Relaxed crystal structures

NaY2Al7C7 (P-6m2), relaxed in r2SCAN:
{"group": "P-6m2", "cell": {"a": 3.422, "c": 21.544}, "sites": [["Na", "1b", 0, 0, 0.5], ["Y", "2g", 0, 0, 0.2003], ["Al", "1e", "2/3", "1/3", 0], ["Al", "2h", "1/3", "2/3", 0.0929], ["Al", "2i", "2/3", "1/3", 0.3083], ["Al", "2h", "1/3", "2/3", 0.3939], ["C", "1c", "1/3", "2/3", 0], ["C", "2i", "2/3", "1/3", 0.1255], ["C", "2h", "1/3", "2/3", 0.2756], ["C", "2i", "2/3", "1/3", 0.4028]]}

SrY2Al8C8 (P2/m), relaxed in r2SCAN:
{"group": "P2/m", "cell": {"a": 5.91, "b": 3.432, "c": 13.087, "beta": 92.17}, "sites": [["Sr", "1c", 0, 0, 0.5], ["Y", "1a", 0, 0, 0], ["Y", "1e", 0.5, 0.5, 0], ["C", "2m", 0.342, 0, 0.1206], ["C", "2n", 0.845, 0.5, 0.1267], ["Al", "2m", 0.6737, 0, 0.1755], ["Al", "2n", 0.1901, 0.5, 0.1804], ["Al", "2m", 0.3723, 0, 0.3339], ["Al", "2n", 0.8535, 0.5, 0.3077], ["C", "2m", 0.7006, 0, 0.3288], ["C", "2n", 0.1919, 0.5, 0.3389]]}

NaY2Al7C7 (R3m), relaxed in r2SCAN:
{"group": "R3m", "cell": {"a": 3.422, "c": 65.757}, "sites": [["Na", "3a", 0, 0, 0.1611], ["Y", "3a", 0, 0, 0.0654], ["Y", "3a", 0, 0, 0.9341], ["Al", "3a", 0, 0, 0.6652], ["Al", "3a", 0, 0, 0.3636], ["Al", "3a", 0, 0, 0.3028], ["Al", "3a", 0, 0, 0.7676], ["Al", "3a", 0, 0, 0.5656], ["Al", "3a", 0, 0, 0.4614], ["Al", "3a", 0, 0, 0.2035], ["C", "3a", 0, 0, 0.3334], ["C", "3a", 0, 0, 0.7085], ["C", "3a", 0, 0, 0.6263], ["C", "3a", 0, 0, 0.4243], ["C", "3a", 0, 0, 0.2438], ["C", "3a", 0, 0, 0.7988], ["C", "3a", 0, 0, 0.5348]]}

NaSc2Al7C7 (P-6m2), relaxed in r2SCAN:
{"group": "P-6m2", "cell": {"a": 3.36, "c": 20.993}, "sites": [["Na", "1b", 0, 0, 0.5], ["Sc", "2g", 0, 0, 0.1987], ["Al", "1e", "2/3", "1/3", 0], ["Al", "2h", "1/3", "2/3", 0.0958], ["Al", "2i", "2/3", "1/3", 0.3019], ["Al", "2h", "1/3", "2/3", 0.3909], ["C", "1c", "1/3", "2/3", 0], ["C", "2i", "2/3", "1/3", 0.1296], ["C", "2h", "1/3", "2/3", 0.268], ["C", "2i", "2/3", "1/3", 0.3996]]}

NaLaYAl7C7 (P3m1), relaxed in r2SCAN:
{"group": "P3m1", "cell": {"a": 3.446, "c": 21.877}, "sites": [["Na", "1a", 0, 0, 0.4901], ["Y", "1a", 0, 0, 0.1966], ["La", "1a", 0, 0, 0.7938], ["Al", "1c", "2/3", "1/3", 0.997], ["Al", "1b", "1/3", "2/3", 0.0912], ["Al", "1c", "2/3", "1/3", 0.303], ["Al", "1b", "1/3", "2/3", 0.3862], ["Al", "1b", "1/3", "2/3", 0.5952], ["Al", "1c", "2/3", "1/3", 0.6795], ["Al", "1b", "1/3", "2/3", 0.9085], ["C", "1b", "1/3", "2/3", 0.0002], ["C", "1c", "2/3", "1/3", 0.1247], ["C", "1b", "1/3", "2/3", 0.2719], ["C", "1c", "2/3", "1/3", 0.396], ["C", "1c", "2/3", "1/3", 0.5861], ["C", "1b", "1/3", "2/3", 0.7106], ["C", "1c", "2/3", "1/3", 0.8789]]}

La3Al8C8 (P-3m1), relaxed in r2SCAN:
{"group": "P-3m1", "cell": {"a": 6.951, "c": 6.546}, "sites": [["La", "3e", 0.5, 0, 0], ["Al", "6i", 0.1598, 0.8402, 0.6355], ["Al", "2d", "1/3", "2/3", 0.3838], ["C", "6i", 0.1702, 0.8298, 0.3062], ["C", "2d", "1/3", "2/3", 0.7137]]}

YAl2C2 (P63/mmc), relaxed in r2SCAN:
{"group": "P6_3/mmc", "cell": {"a": 3.426, "c": 27.223}, "sites": [["Y", "4e", 0, 0, 0.1181], ["Al", "4f", "1/3", "2/3", 0.0312], ["Al", "4f", "1/3", "2/3", 0.7977], ["C", "4f", "1/3", "2/3", 0.9519], ["C", "4f", "1/3", "2/3", 0.1689]]}

NaY2Al7C7 (P63/mmc), relaxed in r2SCAN:
{"group": "P6_3/mmc", "cell": {"a": 3.423, "c": 42.892}, "sites": [["Na", "2a", 0, 0, 0], ["Y", "4e", 0, 0, 0.1494], ["Al", "2d", "1/3", "2/3", 0.75], ["Al", "4f", "1/3", "2/3", 0.2034], ["Al", "4f", "1/3", "2/3", 0.9048], ["Al", "4f", "1/3", "2/3", 0.0523], ["C", "2c", "1/3", "2/3", 0.25], ["C", "4f", "1/3", "2/3", 0.813], ["C", "4f", "1/3", "2/3", 0.1116], ["C", "4f", "1/3", "2/3", 0.9523]]}

NaY2Al7C7 (P-3m1), relaxed in r2SCAN:
{"group": "P-3m1", "cell": {"a": 3.423, "c": 42.892}, "sites": [["Na", "2c", 0, 0, 0.1493], ["Y", "1a", 0, 0, 0], ["Y", "2c", 0, 0, 0.2987], ["Y", "1b", 0, 0, 0.5], ["Al", "2d", "1/3", "2/3", 0.9458], ["Al", "2d", "1/3", "2/3", 0.0971], ["Al", "2d", "1/3", "2/3", 0.7984], ["Al", "2d", "1/3", "2/3", 0.2445], ["Al", "2d", "1/3", "2/3", 0.6473], ["Al", "2d", "1/3", "2/3", 0.3993], ["Al", "2d", "1/3", "2/3", 0.554], ["C", "2d", "1/3", "2/3", 0.0377], ["C", "2d", "1/3", "2/3", 0.8984], ["C", "2d", "1/3", "2/3", 0.197], ["C", "2d", "1/3", "2/3", 0.739], ["C", "2d", "1/3", "2/3", 0.3363], ["C", "2d", "1/3", "2/3", 0.6007], ["C", "2d", "1/3", "2/3", 0.4624]]}
